Relaxed surfaces of BiCuPdSe3 (P212121)

Miller indices refer to the conventional cell with roughly a = 5.2 Å, b = 8.0 Å, c = 13.3 Å. A slab's termination, or an adsorbate's site, needn't be the most stable one. Unless it was free, the lattice is the bulk crystal's, which may come from another functional.

A (001) slab (4 Bi, 4 Cu, 4 Pd and 12 Se atoms), relaxed in r2SCAN:
24
Lattice="5.129 0 0 0 8.0546 0 0 0 26.2609" pbc="T T F"
Se 3.673 2.868 7.483
Se 3.686 7.119 7.472
Cu 4.467 4.993 7.863
Bi 0.416 0.978 8.252
Se 1.364 4.983 9.09
Pd 2.649 6.998 9.742
Pd 2.608 2.949 9.751
Se 3.905 0.954 10.419
Bi 4.78 4.997 11.366
Se 1.464 2.957 11.975
Se 1.492 6.977 11.951
Cu 0.266 0.918 12.332
Cu 2.831 3.109 13.929
Se 4.029 1.071 14.286
Se 4.057 5.105 14.31
Bi 2.216 7.085 14.895
Se 1.341 3.073 15.842
Pd 0.044 1.078 16.51
Pd 0.085 5.084 16.519
Se 3.929 7.099 17.171
Bi 2.981 3.049 18.009
Cu 1.902 7.089 18.398
Se 1.109 1.16 18.778
Se 1.121 4.963 18.789
